Relaxed structures from a DFT study of Ga at the Σ5 (310)[001] symmetric tilt grain boundary in fcc Cu

They can include metastable forms and reference structures, such as a clean host or a free molecule. Learned potentials proposed many of the starting structures, and made any amorphous part.

A slab (Cu159Ga), relaxed in r2SCAN with the first 24 atoms held:
160
Lattice="7.1513 5.6536 0 -7.1513 5.6536 0 0 0 35.08" pbc="T T F"
Cu -0.896 1.426 16.55
Cu -4.472 7.081 16.55
Cu -0.896 7.08 16.55
Cu 2.679 7.08 16.55
Cu -2.684 3.153 16.962
Cu 0.891 3.153 16.962
Cu -2.684 8.807 16.962
Cu 0.891 8.807 16.962
Cu 0.891 0.918 18.105
Cu -4.472 4.739 18.09
Cu -0.896 4.739 18.09
Cu 2.679 4.74 18.09
Cu -2.684 6.572 18.105
Cu 0.891 6.572 18.105
Cu 4.467 6.572 18.105
Cu -0.896 10.393 18.09
Cu -2.684 3.146 19.253
Cu 0.891 3.147 19.253
Cu -2.684 8.8 19.253
Cu 0.891 8.8 19.253
Cu -0.896 1.416 19.671
Cu -4.472 7.071 19.671
Cu -0.896 7.07 19.671
Cu 2.679 7.07 19.671
Cu -4.465 4.873 6.497
Cu -0.89 4.873 6.497
Cu 2.687 4.873 6.499
Cu -0.889 10.527 6.499
Cu 0.899 0.873 7.001
Cu -2.677 6.526 7.001
Cu 0.899 6.526 7.002
Cu 4.474 6.527 7.002
Cu -0.89 2.559 7.478
Cu 2.687 2.559 7.478
Cu -0.889 8.213 7.478
Cu 2.686 8.213 7.478
Cu -2.678 4.226 8.012
Cu 0.898 4.225 8.012
Cu 4.475 4.226 8.014
Cu 0.899 9.88 8.013
Cu -4.466 5.981 8.636
Cu -0.89 5.981 8.636
Cu 2.686 5.981 8.637
Cu 6.261 5.981 8.637
Cu 0.897 2.027 9.194
Cu -2.678 7.68 9.193
Cu 0.897 7.681 9.194
Cu 4.473 7.681 9.195
Cu -4.467 3.709 9.751
Cu -0.892 3.709 9.751
Cu 2.684 3.709 9.751
Cu -0.891 9.362 9.751
Cu -6.255 5.392 10.313
Cu -2.679 5.392 10.312
Cu 0.896 5.392 10.312
Cu 4.472 5.392 10.313
Cu -0.891 1.436 10.885
Cu -4.467 7.089 10.884
Cu -0.892 7.089 10.884
Cu 2.684 7.089 10.885
Cu -2.68 3.132 11.455
Cu 0.896 3.132 11.454
Cu -2.68 8.785 11.454
Cu 0.896 8.785 11.455
Cu -4.468 4.827 12.018
Cu -0.892 4.826 12.018
Cu 2.683 4.827 12.017
Cu -0.892 10.48 12.018
Cu 0.896 0.862 12.578
Cu -2.681 6.515 12.579
Cu 0.894 6.515 12.578
Cu 4.471 6.516 12.579
Cu -0.893 2.562 13.146
Cu 2.683 2.562 13.146
Cu -0.893 8.216 13.145
Cu 2.683 8.215 13.146
Cu -2.682 4.261 13.72
Cu 0.893 4.261 13.719
Cu 4.469 4.261 13.718
Cu 0.894 9.915 13.719
Cu -4.471 5.954 14.286
Cu -0.895 5.954 14.285
Cu 2.68 5.954 14.284
Cu 6.257 5.954 14.284
Cu 0.892 1.977 14.824
Cu -2.684 7.63 14.825
Cu 0.892 7.63 14.824
Cu 4.468 7.631 14.825
Cu -4.472 3.717 15.403
Cu -0.896 3.717 15.404
Cu 2.679 3.718 15.404
Cu -0.897 9.371 15.404
Cu -6.259 5.379 16.007
Cu -2.683 5.379 16.007
Cu 0.892 5.379 16.007
Cu 4.468 5.379 16.005
Cu -6.26 5.373 20.2
Cu -2.686 5.373 20.199
Cu 0.891 5.373 20.201
Cu 4.467 5.372 20.206
Cu -4.472 3.712 20.802
Cu -0.897 3.712 20.801
Cu 2.679 3.712 20.803
Cu -0.897 9.364 20.803
Cu 0.894 1.97 21.393
Cu -2.684 7.622 21.391
Cu 0.89 7.624 21.394
Cu 4.468 7.623 21.39
Cu -4.47 5.944 21.931
Cu -0.895 5.944 21.93
Cu 2.68 5.945 21.931
Cu 6.258 5.944 21.931
Cu -2.682 4.257 22.488
Cu 0.894 4.254 22.486
Cu 4.469 4.25 22.494
Cu 0.893 9.908 22.487
Cu -0.895 2.558 23.064
Cu 2.685 2.558 23.071
Cu -0.897 8.212 23.071
Cu 2.683 8.212 23.064
Cu 0.895 0.857 23.635
Cu -2.681 6.513 23.639
Cu 0.893 6.511 23.636
Cu 4.47 6.508 23.631
Cu -4.471 4.82 24.195
Cu -0.893 4.82 24.196
Cu 2.68 4.82 24.191
Cu -0.893 10.475 24.191
Cu -2.681 3.12 24.758
Cu 0.888 3.121 24.757
Cu -2.682 8.777 24.78
Cu 0.899 8.774 24.758
Cu -0.896 1.434 25.332
Cu -4.474 7.089 25.337
Cu -0.889 7.089 25.338
Cu 2.686 7.088 25.332
Cu -6.263 5.408 25.89
Cu -2.683 5.401 25.886
Cu 0.9 5.407 25.891
Cu 4.47 5.402 25.892
Cu -4.471 3.71 26.439
Cu -0.89 3.71 26.439
Cu 2.674 3.708 26.432
Cu -0.884 9.363 26.43
Cu 0.889 1.953 27.068
Cu -2.681 7.592 27.064
Cu 0.902 7.606 27.068
Cu 4.472 7.625 27.062
Cu -4.474 5.943 27.603
Cu -0.886 5.944 27.604
Cu 2.689 5.949 27.62
Cu 6.252 5.949 27.622
Cu -2.679 4.265 28.077
Cu 0.891 4.261 28.082
Cu 0.901 9.914 28.081
Ga 4.47 4.281 28.228
Cu -0.891 2.612 28.584
Cu 2.675 2.6 28.583
Cu -0.885 8.256 28.58
Cu 2.683 8.266 28.583
